Relaxed structures from a DFT study of Os on Si's site in Si3N4 (P63/m)

They can include metastable forms and reference structures, such as a clean host or a free molecule. Learned potentials proposed many of the starting structures, and made any amorphous part.

A periodic cell (N96OsSi71, charge -1, net moment 1 μB), relaxed in HSE06:
168
Lattice="0 -13.173 0 11.4082 -6.5865 0 -3.8027 6.5865 11.6245" pbc="T T T"
N 8.63 -15.33 0.73
Si 5.373 -14.717 0.743
Si 10.035 -14.301 0.72
N 1.367 -11.198 0.733
N 9.008 -11.171 0.75
Si -0.204 -10.465 0.742
N 0.019 -8.755 0.729
N 4.828 -8.781 0.731
N 7.592 -8.805 0.706
Si 1.618 -8.097 0.715
Si 9.188 -8.112 0.714
Si 6.22 -7.748 0.721
N 1.415 -6.379 0.718
N 9.006 -6.374 0.717
N 5.182 -4.582 0.735
Si 3.579 -3.923 0.719
N 1.031 -2.189 0.734
N 3.785 -2.216 0.722
Si 2.422 -1.157 0.731
N 5.098 -13.023 0.775
Si 7.39 -10.556 0.752
N 10.388 -17.575 2.182
Si 7.819 -15.842 2.178
N 6.229 -15.15 2.19
N 2.376 -13.381 2.185
N 10.003 -13.371 2.185
Si 5.176 -12.036 2.191
Si 2.21 -11.656 2.18
Si 9.826 -11.643 2.184
N 3.801 -10.982 2.189
N 6.59 -11.028 2.226
Si 4.02 -9.27 2.183
N 2.437 -8.557 2.173
N 10.033 -8.551 2.174
N 6.197 -6.793 2.174
Si 1.381 -5.436 2.174
Si 8.988 -5.431 2.175
Si 6.019 -5.062 2.176
N 0.01 -4.389 2.191
N 2.789 -4.429 2.168
N 7.612 -4.388 2.171
Si 0.211 -2.675 2.178
N 8.622 -15.344 3.632
Si 5.391 -14.697 3.644
Si 10.026 -14.324 3.632
N 1.375 -11.202 3.631
N 8.99 -11.195 3.643
Si -0.21 -10.499 3.635
Si 7.397 -10.506 3.648
N -0.002 -8.784 3.634
N 4.825 -8.759 3.634
N 7.608 -8.786 3.633
Si 1.592 -8.111 3.624
Si 9.2 -8.111 3.63
Si 6.23 -7.74 3.631
N 1.399 -6.392 3.617
N 9.016 -6.384 3.626
N 5.189 -4.612 3.624
Si 3.596 -3.925 3.615
N 1.018 -2.177 3.633
N 3.8 -2.202 3.631
Si 2.42 -1.158 3.635
N 5.201 -12.974 3.655
N 2.789 -4.444 5.04
Si 5.185 -12.018 5.098
Si 2.214 -11.649 5.083
N 3.806 -10.974 5.09
N 6.586 -10.989 5.102
Si 4.018 -9.256 5.088
N 2.428 -8.566 5.076
N -1.427 -6.793 5.085
N 6.206 -6.785 5.079
Si 1.375 -5.45 5.079
Si 8.985 -5.435 5.079
Si -1.59 -5.067 5.091
Si 6.024 -5.058 5.083
N 0.001 -4.396 5.086
N 7.616 -4.388 5.069
Si 0.216 -2.686 5.082
Si 7.816 -2.672 5.086
N -1.364 -1.966 5.085
N 6.228 -1.966 5.098
N 2.388 -0.206 5.088
N -1.016 2.162 5.079
N 8.637 -15.363 6.531
N 1.376 -11.169 6.522
N 8.974 -11.196 6.54
Si -0.225 -10.508 6.535
Si 7.403 -10.466 6.536
N -0.018 -8.802 6.539
N 7.626 -8.755 6.54
N 4.828 -8.743 6.536
Si 1.57 -8.131 6.524
Si 9.225 -8.096 6.544
Si -1.381 -7.743 6.536
Si 6.234 -7.715 6.545
N 1.298 -6.437 6.495
N 9.022 -6.377 6.535
N 5.206 -4.585 6.516
Si 3.587 -3.969 6.513
N 1.025 -2.195 6.534
Si 2.416 -1.161 6.542
N 5.201 -12.96 6.557
N 3.789 -2.217 6.558
Si 5.384 -1.524 6.556
N 2.742 -4.622 7.806
Si 5.208 -11.967 7.987
N 3.805 -10.955 7.989
N 6.586 -10.928 7.979
Si 4.015 -9.234 7.991
N 2.418 -8.556 7.985
N -1.438 -6.798 7.992
N 6.194 -6.765 7.991
Si 1.332 -5.492 7.968
Si -1.619 -5.073 7.998
Si 5.964 -5.021 8.023
N -0.033 -4.414 8.001
N 7.597 -4.387 7.981
Si 0.244 -2.723 7.985
Si 7.829 -2.681 7.987
N -1.324 -1.953 8.004
N 6.28 -1.915 7.986
N 2.302 -0.158 7.963
Si -2.443 1.159 7.987
Si 2.204 1.566 7.977
N -1.021 2.158 7.988
Si 7.385 -10.464 9.45
N -0.015 -8.795 9.443
N 7.617 -8.753 9.447
N 4.823 -8.737 9.445
Si 1.575 -8.118 9.445
Si -1.385 -7.745 9.446
Si 6.227 -7.704 9.445
N 1.326 -6.418 9.446
N -2.46 -4.621 9.448
N 5.16 -4.531 9.445
Os 3.278 -3.598 9.446
N 1.184 -2.311 9.445
N 3.902 -1.808 9.442
Si -2.193 -1.509 9.442
Si 5.524 -1.392 9.447
Si 2.42 -1.03 9.443
N -2.399 0.21 9.44
N 5.366 0.327 9.449
N 1.38 2.006 9.442
Si -0.224 2.669 9.44
N -2.774 4.396 9.445
Si 5.208 -11.967 10.911
N 3.806 -10.955 10.899
N 6.587 -10.928 10.922
Si 4.015 -9.234 10.899
N 2.418 -8.555 10.906
N -1.438 -6.798 10.901
N 6.193 -6.764 10.899
Si 1.331 -5.492 10.925
Si -1.62 -5.074 10.898
Si 5.964 -5.02 10.867
N -0.034 -4.414 10.895
N 7.597 -4.387 10.905
Si 0.244 -2.723 10.904
Si 7.829 -2.682 10.903
N -1.325 -1.953 10.88
N 6.28 -1.915 10.908
N 2.303 -0.159 10.924
Si -2.443 1.159 10.893
Si 2.205 1.565 10.906
N -1.021 2.157 10.891
N 2.741 -4.624 11.085

A periodic cell (N96OsSi71, charge +1, net moment 1 μB), relaxed in HSE06:
168
Lattice="0 -13.173 0 11.4082 -6.5865 0 -3.8027 6.5865 11.6245" pbc="T T T"
N 8.644 -15.359 0.721
Si 5.517 -14.696 0.723
Si 10.037 -14.322 0.718
Os 2.624 -14.198 0.726
N 5.034 -13.007 0.725
N 1.374 -11.208 0.727
N 8.985 -11.199 0.72
Si -0.221 -10.495 0.725
Si 7.397 -10.509 0.723
N 0.004 -8.782 0.724
N 7.611 -8.796 0.728
N 4.828 -8.742 0.731
Si 1.59 -8.102 0.727
Si 9.205 -8.117 0.727
Si 6.243 -7.742 0.734
N 1.409 -6.378 0.727
N 9.025 -6.391 0.727
N 5.201 -4.663 0.731
Si 3.611 -4.018 0.729
N 3.958 -2.29 0.725
N 1.015 -2.148 0.727
N 10.393 -17.586 2.183
Si 7.855 -15.863 2.182
N 6.286 -15.109 2.192
N 10.002 -13.371 2.166
Si 5.154 -12.01 2.192
Si 2.205 -11.562 2.214
Si 9.821 -11.646 2.171
N 6.583 -11.036 2.164
N 3.805 -10.946 2.177
Si 4.021 -9.23 2.182
N 2.426 -8.555 2.179
N 10.037 -8.559 2.185
N 6.218 -6.801 2.19
Si 1.374 -5.434 2.182
Si 8.997 -5.445 2.182
Si 6.036 -5.083 2.191
N 0.006 -4.381 2.176
N 2.792 -4.425 2.183
N 7.618 -4.398 2.178
Si 0.216 -2.665 2.191
N 2.361 -13.3 2.353
N 8.643 -15.36 3.633
Si 5.402 -14.687 3.637
Si 10.03 -14.319 3.617
N 5.188 -12.967 3.632
N 8.98 -11.203 3.62
Si -0.228 -10.481 3.644
Si 7.391 -10.513 3.624
N -0.003 -8.771 3.627
N 4.824 -8.755 3.636
N 7.605 -8.798 3.628
Si 1.589 -8.104 3.635
Si 9.196 -8.116 3.637
Si 6.235 -7.747 3.641
N 1.406 -6.38 3.632
N 9.017 -6.39 3.637
N 5.186 -4.613 3.629
Si 3.599 -3.92 3.637
N 3.804 -2.193 3.618
N 1.368 -11.158 3.663
N 1.018 -2.186 3.656
Si 2.408 -1.176 3.733
Si 5.176 -12.018 5.091
Si 2.205 -11.642 5.109
N 3.798 -10.975 5.085
N 6.581 -11.005 5.076
Si 4.012 -9.258 5.085
N 2.428 -8.553 5.085
N -1.415 -6.786 5.062
N 6.201 -6.792 5.087
Si 1.379 -5.432 5.084
Si 8.984 -5.437 5.088
Si -1.597 -5.063 5.074
Si 6.015 -5.069 5.088
N -0.003 -4.395 5.089
N 2.784 -4.411 5.084
N 7.605 -4.394 5.081
Si 0.201 -2.683 5.106
Si 7.819 -2.681 5.078
N -1.379 -1.975 5.093
N 6.232 -1.969 5.081
N 2.384 -0.198 5.142
N -1.025 2.177 5.093
N 8.622 -15.354 6.527
N 5.207 -12.971 6.537
N 8.974 -11.195 6.521
Si -0.216 -10.496 6.544
Si 7.387 -10.496 6.529
N -0.004 -8.78 6.536
N 4.822 -8.763 6.535
N 7.601 -8.782 6.538
Si 1.59 -8.106 6.535
Si 9.193 -8.108 6.543
Si -1.387 -7.743 6.498
Si 6.223 -7.741 6.538
N 1.406 -6.381 6.536
N 9.016 -6.383 6.542
N 5.175 -4.615 6.536
Si 3.589 -3.915 6.541
N 3.798 -2.198 6.54
Si 5.391 -1.522 6.536
N 1.371 -11.196 6.558
N 1.017 -2.181 6.554
Si 2.417 -1.158 6.578
N -1.419 -6.784 7.935
Si 5.181 -12.023 7.991
N 3.803 -10.979 7.993
N 6.58 -10.997 7.982
Si 4.019 -9.264 7.986
N 2.431 -8.553 7.989
N 6.192 -6.789 7.987
Si 1.373 -5.431 7.984
Si -1.6 -5.055 7.969
Si 6.011 -5.067 7.987
N -0.006 -4.39 7.996
N 2.781 -4.42 7.993
N 7.603 -4.396 7.986
Si 0.206 -2.674 8.003
Si 7.807 -2.684 7.973
N -1.376 -1.967 7.996
N 6.226 -1.977 7.986
N 2.397 -0.204 8.017
Si -2.423 1.153 7.992
Si 2.213 1.522 8.003
N -1.02 2.178 8
Si -1.394 -7.762 9.344
Si 7.377 -10.481 9.431
N 4.841 -8.772 9.432
N 7.602 -8.771 9.445
Si 1.6 -8.1 9.435
Si 6.228 -7.731 9.438
N 1.386 -6.38 9.441
N -2.436 -4.572 9.415
N 5.178 -4.619 9.443
Si 3.589 -3.929 9.447
Si -2.214 -1.518 9.444
Si 5.393 -1.53 9.441
N -2.396 0.207 9.446
N 5.214 0.196 9.441
Si -0.205 2.668 9.446
N -2.785 4.401 9.422
N 0.001 -8.779 9.457
N 1.021 -2.171 9.451
N 3.802 -2.213 9.452
Si 2.431 -1.162 9.457
N 1.383 1.976 9.459
N -1.442 -6.713 10.724
Si 5.194 -12.032 10.896
N 3.816 -10.984 10.897
N 6.59 -10.999 10.892
Si 4.053 -9.276 10.884
N 2.484 -8.523 10.879
N 6.2 -6.785 10.892
Si 1.351 -5.424 10.881
Si 6.018 -5.06 10.893
Si -1.599 -4.976 10.864
N 0.001 -4.36 10.903
N 2.781 -4.45 10.907
N 7.612 -4.381 10.898
Si 7.821 -2.665 10.887
Si 0.217 -2.644 10.904
N -1.377 -1.968 10.901
N 6.234 -1.973 10.893
N 2.416 -0.214 10.904
Si -2.429 1.152 10.896
Si 2.233 1.504 10.896
N -1.011 2.162 10.899

A periodic cell (N96OsSi71, charge +1, net moment 1 μB), relaxed in HSE06:
168
Lattice="0 -13.173 0 11.4082 -6.5865 0 -3.8027 6.5865 11.6245" pbc="T T T"
N 8.646 -15.359 0.721
Si 5.519 -14.697 0.723
Si 10.039 -14.322 0.717
Os 2.626 -14.198 0.726
N 5.036 -13.007 0.724
N 1.376 -11.208 0.727
N 8.987 -11.2 0.72
Si -0.219 -10.496 0.725
Si 7.399 -10.509 0.723
N 0.006 -8.783 0.724
N 7.613 -8.796 0.728
N 4.83 -8.742 0.73
Si 1.592 -8.102 0.727
Si 9.207 -8.117 0.727
Si 6.245 -7.742 0.734
N 1.411 -6.378 0.727
N 9.026 -6.391 0.726
N 5.203 -4.663 0.731
Si 3.613 -4.018 0.729
N 3.96 -2.291 0.725
N 1.018 -2.148 0.727
N 10.395 -17.586 2.183
Si 7.857 -15.863 2.182
N 6.288 -15.11 2.192
N 10.004 -13.372 2.166
Si 5.156 -12.011 2.192
Si 2.207 -11.563 2.214
Si 9.823 -11.646 2.171
N 6.585 -11.036 2.164
N 3.807 -10.946 2.177
Si 4.023 -9.23 2.181
N 2.428 -8.555 2.179
N 10.039 -8.559 2.185
N 6.22 -6.801 2.19
Si 1.376 -5.435 2.182
Si 8.999 -5.446 2.182
Si 6.038 -5.084 2.191
N 0.008 -4.382 2.176
N 2.794 -4.426 2.183
N 7.62 -4.398 2.178
Si 0.218 -2.665 2.191
N 2.363 -13.3 2.353
N 8.645 -15.36 3.632
Si 5.404 -14.687 3.637
Si 10.032 -14.319 3.617
N 5.19 -12.967 3.632
N 8.981 -11.203 3.62
Si -0.226 -10.481 3.644
Si 7.393 -10.514 3.624
N -0.001 -8.772 3.627
N 4.826 -8.756 3.636
N 7.606 -8.798 3.628
Si 1.591 -8.105 3.635
Si 9.198 -8.117 3.637
Si 6.237 -7.747 3.641
N 1.408 -6.38 3.632
N 9.019 -6.39 3.636
N 5.188 -4.614 3.629
Si 3.601 -3.921 3.637
N 3.806 -2.194 3.618
N 1.37 -11.158 3.663
N 1.02 -2.187 3.656
Si 2.41 -1.176 3.733
Si 5.178 -12.018 5.091
Si 2.207 -11.642 5.109
N 3.8 -10.976 5.085
N 6.583 -11.005 5.076
Si 4.014 -9.258 5.085
N 2.43 -8.553 5.084
N -1.413 -6.787 5.062
N 6.203 -6.792 5.087
Si 1.381 -5.433 5.084
Si 8.986 -5.437 5.088
Si -1.595 -5.064 5.074
Si 6.017 -5.069 5.088
N -0.001 -4.396 5.089
N 2.786 -4.411 5.084
N 7.607 -4.395 5.08
Si 0.203 -2.683 5.106
Si 7.821 -2.681 5.077
N -1.377 -1.976 5.092
N 6.234 -1.969 5.081
N 2.386 -0.198 5.142
N -1.023 2.176 5.093
N 8.624 -15.354 6.527
N 5.209 -12.972 6.537
N 8.976 -11.196 6.521
Si -0.214 -10.497 6.544
Si 7.389 -10.497 6.529
N -0.002 -8.78 6.536
N 4.823 -8.763 6.534
N 7.603 -8.782 6.538
Si 1.592 -8.106 6.535
Si 9.195 -8.108 6.543
Si -1.385 -7.743 6.498
Si 6.225 -7.741 6.538
N 1.408 -6.382 6.536
N 9.018 -6.383 6.541
N 5.177 -4.616 6.536
Si 3.591 -3.915 6.541
N 3.8 -2.198 6.54
Si 5.393 -1.523 6.536
N 1.373 -11.196 6.558
N 1.019 -2.182 6.554
Si 2.419 -1.158 6.578
N -1.417 -6.785 7.935
Si 5.183 -12.023 7.99
N 3.805 -10.979 7.993
N 6.581 -10.997 7.982
Si 4.021 -9.264 7.985
N 2.433 -8.553 7.989
N 6.194 -6.789 7.986
Si 1.375 -5.431 7.983
Si -1.598 -5.056 7.969
Si 6.013 -5.067 7.987
N -0.004 -4.391 7.996
N 2.782 -4.42 7.993
N 7.605 -4.396 7.986
Si 0.208 -2.674 8.002
Si 7.809 -2.684 7.973
N -1.374 -1.968 7.996
N 6.228 -1.977 7.986
N 2.398 -0.204 8.017
Si -2.422 1.153 7.992
Si 2.215 1.521 8.003
N -1.018 2.177 7.999
Si -1.392 -7.762 9.343
Si 7.379 -10.481 9.431
N 4.843 -8.772 9.432
N 7.604 -8.772 9.445
Si 1.602 -8.1 9.435
Si 6.23 -7.731 9.438
N 1.388 -6.38 9.441
N -2.434 -4.572 9.415
N 5.18 -4.62 9.443
Si 3.591 -3.929 9.446
Si -2.212 -1.518 9.444
Si 5.395 -1.53 9.441
N -2.394 0.206 9.446
N 5.216 0.196 9.441
Si -0.203 2.667 9.446
N -2.783 4.401 9.422
N 0.003 -8.779 9.457
N 1.023 -2.171 9.451
N 3.803 -2.213 9.452
Si 2.433 -1.162 9.457
N 1.385 1.976 9.459
N -1.44 -6.714 10.724
Si 5.196 -12.032 10.896
N 3.818 -10.984 10.896
N 6.592 -11 10.892
Si 4.055 -9.276 10.884
N 2.485 -8.523 10.879
N 6.202 -6.786 10.892
Si 1.353 -5.424 10.881
Si 6.02 -5.061 10.893
Si -1.597 -4.976 10.864
N 2.783 -4.45 10.907
N 0.003 -4.361 10.903
N 7.613 -4.382 10.898
Si 7.823 -2.666 10.887
Si 0.219 -2.644 10.904
N -1.375 -1.969 10.901
N 6.236 -1.973 10.893
N 2.418 -0.214 10.904
Si -2.427 1.152 10.895
Si 2.235 1.504 10.896
N -1.01 2.161 10.899

A periodic cell (N96OsSi71), relaxed in HSE06:
168
Lattice="0 -13.173 0 11.4082 -6.5865 0 -3.8027 6.5865 11.6245" pbc="T T T"
N 8.631 -15.335 0.729
Si 5.382 -14.709 0.738
Si 10.037 -14.311 0.726
N 1.367 -11.199 0.731
Si -0.209 -10.478 0.736
N 0.016 -8.766 0.723
N 4.828 -8.776 0.729
N 7.599 -8.793 0.713
Si 1.611 -8.098 0.716
Si 9.193 -8.104 0.726
Si 6.219 -7.743 0.728
N 1.412 -6.378 0.714
N 9.005 -6.375 0.721
N 5.179 -4.585 0.729
Si 3.582 -3.913 0.712
N 1.022 -2.179 0.728
N 3.791 -2.204 0.721
Si 2.42 -1.154 0.728
N 5.144 -13 0.764
N 9.01 -11.18 0.756
Si 7.414 -10.532 0.801
N 10.388 -17.577 2.18
Si 7.821 -15.842 2.179
N 6.232 -15.145 2.186
N 2.385 -13.378 2.18
N 10.007 -13.373 2.186
Si 5.178 -12.027 2.198
Si 2.211 -11.653 2.178
Si 9.834 -11.648 2.195
N 3.803 -10.978 2.184
N 6.591 -11.017 2.239
Si 4.018 -9.265 2.184
N 2.436 -8.555 2.171
N 10.035 -8.552 2.178
N 6.197 -6.79 2.174
Si 1.384 -5.435 2.17
Si 8.988 -5.429 2.179
Si 6.02 -5.06 2.171
N 0.013 -4.388 2.19
N 2.788 -4.421 2.158
N 7.611 -4.386 2.171
Si 0.213 -2.673 2.179
N 8.625 -15.343 3.633
Si 5.395 -14.695 3.639
Si 10.03 -14.325 3.635
N 1.376 -11.2 3.629
N 8.992 -11.196 3.648
Si -0.21 -10.497 3.632
N 0.001 -8.783 3.633
N 4.826 -8.758 3.633
N 7.61 -8.784 3.636
Si 1.593 -8.11 3.624
Si 9.201 -8.107 3.634
Si 6.23 -7.74 3.631
N 1.404 -6.389 3.615
N 9.017 -6.382 3.628
N 5.19 -4.611 3.62
Si 3.599 -3.918 3.598
N 1.02 -2.173 3.631
N 3.803 -2.198 3.627
Si 2.423 -1.154 3.631
N 5.203 -12.972 3.653
Si 7.402 -10.502 3.666
N 2.789 -4.432 5.026
Si 5.182 -12.016 5.098
Si 2.212 -11.645 5.081
N 3.805 -10.972 5.089
N 6.585 -10.993 5.11
Si 4.018 -9.255 5.086
N 2.429 -8.561 5.077
N -1.417 -6.791 5.089
N 6.208 -6.788 5.079
Si 1.378 -5.443 5.069
Si 8.99 -5.433 5.08
Si -1.588 -5.067 5.096
Si 6.032 -5.062 5.072
N 0.004 -4.393 5.089
N 7.619 -4.387 5.071
Si 0.216 -2.68 5.08
Si 7.818 -2.671 5.085
N -1.365 -1.965 5.087
N 6.231 -1.966 5.093
N 2.39 -0.202 5.085
N -1.016 2.169 5.079
N 8.627 -15.353 6.537
N 1.374 -11.172 6.523
N 8.975 -11.198 6.544
Si -0.223 -10.499 6.533
Si 7.398 -10.478 6.548
N -0.012 -8.79 6.539
N 7.623 -8.766 6.547
N 4.828 -8.748 6.536
Si 1.579 -8.123 6.525
Si 9.218 -8.097 6.543
Si -1.383 -7.741 6.539
Si 6.235 -7.725 6.54
N 1.343 -6.414 6.503
N 9.019 -6.376 6.536
N 5.207 -4.594 6.51
Si 3.612 -3.945 6.464
N 1.025 -2.189 6.534
N 3.795 -2.206 6.55
Si 5.39 -1.517 6.544
Si 2.416 -1.155 6.533
N 5.199 -12.962 6.554
N 2.749 -4.541 7.791
Si 5.19 -11.984 7.989
N 3.801 -10.956 7.989
N 6.583 -10.96 7.993
Si 4.016 -9.237 7.99
N 2.423 -8.548 7.986
N -1.426 -6.794 7.994
N 6.196 -6.775 7.988
Si 1.33 -5.467 7.958
Si -1.62 -5.073 7.999
Si 5.979 -5.044 8.003
N -0.032 -4.406 7.998
N 7.592 -4.387 7.989
Si 0.23 -2.712 7.978
Si 7.821 -2.679 7.989
N -1.332 -1.95 8.004
N 6.25 -1.939 7.991
N 2.32 -0.164 7.967
Si -2.438 1.161 7.987
Si 2.202 1.568 7.977
N -1.025 2.173 7.986
N -0.006 -8.778 9.442
N 7.614 -8.762 9.447
N 4.824 -8.742 9.445
Si 1.587 -8.102 9.444
Si -1.387 -7.742 9.446
Si 6.228 -7.715 9.445
N 1.382 -6.381 9.445
N -2.454 -4.618 9.449
N 5.143 -4.593 9.445
Os 3.318 -3.71 9.445
N 1.166 -2.319 9.444
N 3.824 -1.94 9.443
Si -2.2 -1.509 9.442
Si 5.48 -1.439 9.447
Si 2.375 -1.032 9.442
N -2.399 0.212 9.439
N 5.267 0.27 9.449
N 1.374 2 9.439
Si -0.223 2.683 9.437
N -2.784 4.406 9.445
Si 7.384 -10.473 9.452
Si 5.19 -11.984 10.909
N 3.802 -10.956 10.897
N 6.583 -10.96 10.912
Si 4.017 -9.237 10.899
N 2.423 -8.547 10.902
N -1.426 -6.794 10.898
N 6.195 -6.775 10.902
Si 1.329 -5.467 10.933
Si -1.621 -5.073 10.899
Si 5.978 -5.043 10.887
N -0.033 -4.406 10.896
N 7.592 -4.387 10.897
Si 0.229 -2.712 10.91
Si 7.821 -2.679 10.901
N -1.332 -1.95 10.881
N 6.25 -1.939 10.903
N 2.321 -0.164 10.917
Si -2.438 1.161 10.89
Si 2.204 1.567 10.902
N -1.025 2.173 10.886
N 2.748 -4.541 11.099

A periodic cell (N96OsSi71, charge -1, net moment 1 μB), relaxed in HSE06:
168
Lattice="0 -13.173 0 11.4082 -6.5865 0 -3.8027 6.5865 11.6245" pbc="T T T"
N 8.634 -15.365 0.716
Si 5.413 -14.694 0.708
Si 10.028 -14.33 0.717
N 5.22 -12.966 0.72
N 1.367 -11.217 0.724
N 8.968 -11.222 0.731
Si -0.218 -10.493 0.723
Si 7.4 -10.512 0.727
N 0.009 -8.777 0.731
N 4.849 -8.762 0.731
N 7.652 -8.801 0.729
Si 1.592 -8.072 0.725
Si 6.269 -7.751 0.73
N 1.384 -6.353 0.718
N 8.998 -6.412 0.742
N 5.175 -4.633 0.725
Si 3.583 -3.917 0.72
N 3.834 -2.205 0.727
Si 9.275 -8.162 0.798
Si 2.452 -1.171 0.757
N 1.099 -2.214 0.88
N 10.388 -17.594 2.18
Si 7.824 -15.858 2.161
N 6.245 -15.141 2.159
N 2.435 -13.363 2.201
N 9.993 -13.384 2.172
Si 5.178 -12.011 2.17
Si 9.815 -11.657 2.179
Si 2.214 -11.649 2.181
N 3.802 -10.962 2.171
N 6.58 -10.989 2.182
Si 4.019 -9.248 2.175
N 2.435 -8.536 2.175
N 6.212 -6.801 2.183
Si 1.374 -5.43 2.178
Si 8.983 -5.449 2.185
Si 6.014 -5.075 2.176
N -0.008 -4.404 2.228
N 2.79 -4.425 2.182
N 7.606 -4.4 2.175
Si 0.223 -2.695 2.242
N 10.045 -8.567 2.3
N 8.634 -15.357 3.606
Si 5.394 -14.689 3.597
Si 10.031 -14.33 3.62
N 5.212 -12.962 3.619
N 1.375 -11.201 3.634
N 8.971 -11.213 3.636
Si -0.214 -10.503 3.632
Si 7.394 -10.5 3.635
N 0.003 -8.786 3.629
N 4.82 -8.755 3.632
Si 1.593 -8.104 3.63
Si 6.227 -7.741 3.64
N 1.408 -6.383 3.635
N 5.177 -4.625 3.629
Si 3.591 -3.915 3.628
N 3.805 -2.197 3.621
Si 2.422 -1.156 3.646
N 7.601 -8.784 3.658
Si 9.19 -8.104 3.7
N 9.006 -6.38 3.655
N 1.03 -2.182 3.699
Si 7.817 -2.673 5.05
N 6.231 -1.967 5.034
Si 5.18 -12.014 5.074
Si 2.211 -11.652 5.088
N 3.801 -10.973 5.075
N 6.584 -10.997 5.088
Si 4.013 -9.26 5.081
N 2.43 -8.555 5.083
N -1.402 -6.792 5.071
N 6.196 -6.792 5.091
Si 1.378 -5.431 5.085
Si 8.981 -5.427 5.1
Si -1.593 -5.068 5.086
Si 6.012 -5.067 5.085
N -0.003 -4.39 5.111
N 2.783 -4.415 5.082
N 7.6 -4.388 5.074
Si 0.21 -2.673 5.128
N -1.378 -1.972 5.142
N 2.399 -0.201 5.097
N -1.015 2.17 5.089
N 8.638 -15.356 6.478
N 5.203 -12.966 6.518
N 1.378 -11.208 6.543
N 8.976 -11.207 6.541
Si -0.21 -10.502 6.543
Si 7.391 -10.501 6.544
N 0.006 -8.785 6.534
N 4.826 -8.769 6.531
Si 1.595 -8.106 6.537
Si -1.377 -7.744 6.523
Si 6.225 -7.743 6.543
N 1.413 -6.38 6.538
N 5.169 -4.625 6.534
Si 3.589 -3.914 6.534
N 3.798 -2.198 6.516
Si 5.387 -1.517 6.474
Si 2.424 -1.154 6.546
N 7.605 -8.785 6.557
Si 9.195 -8.101 6.579
N 9.009 -6.379 6.552
N 1.019 -2.169 6.572
Si 7.829 -2.693 7.934
N 6.242 -1.978 7.874
Si 5.181 -12.036 7.989
N 3.804 -10.986 7.985
N 6.583 -11.006 7.995
Si 4.022 -9.272 7.984
N 2.443 -8.555 7.982
N -1.365 -6.778 7.968
N 6.186 -6.797 7.991
Si 1.375 -5.427 7.989
Si -1.589 -5.065 7.993
Si 6.011 -5.069 7.991
N -0.001 -4.378 8.006
N 2.777 -4.405 7.987
N 7.597 -4.402 7.953
Si 0.216 -2.663 8.021
N -1.368 -1.95 8.028
N 2.411 -0.213 8.001
Si -2.429 1.16 8.006
Si 2.212 1.512 7.998
N -1.011 2.163 7.99
N -2.705 4.375 9.296
N 0.033 -8.792 9.434
N 4.83 -8.778 9.432
Si 1.612 -8.108 9.438
Si -1.35 -7.757 9.413
Si 6.224 -7.743 9.446
N 1.419 -6.38 9.44
N -2.437 -4.632 9.45
N 5.165 -4.635 9.439
Si 3.597 -3.926 9.442
N 3.85 -2.215 9.446
Si 5.472 -1.576 9.376
N 5.196 0.174 9.432
N 1.373 1.955 9.449
Si 7.387 -10.492 9.453
N 7.614 -8.776 9.45
N 1.048 -2.176 9.462
Si -2.212 -1.484 9.472
Si 2.466 -1.164 9.453
N -2.42 0.234 9.466
Si -0.219 2.669 9.452
Si 5.186 -12.047 10.899
N 3.804 -10.998 10.894
N 6.54 -10.94 10.9
Si 4.033 -9.284 10.887
N 2.453 -8.557 10.886
N -1.361 -6.815 10.897
N 6.169 -6.804 10.894
Si 1.378 -5.43 10.893
Si -1.591 -5.087 10.899
Si 6.034 -5.06 10.897
N -0.003 -4.388 10.9
N 2.779 -4.407 10.896
N 7.537 -4.324 10.902
Si 0.222 -2.669 10.908
N -1.36 -1.95 10.91
Os 7.421 -2.041 10.901
N 7.388 -0.41 10.903
N 2.423 -0.218 10.904
Si -2.508 1.258 10.904
Si 2.212 1.506 10.899
N -1.02 2.174 10.899
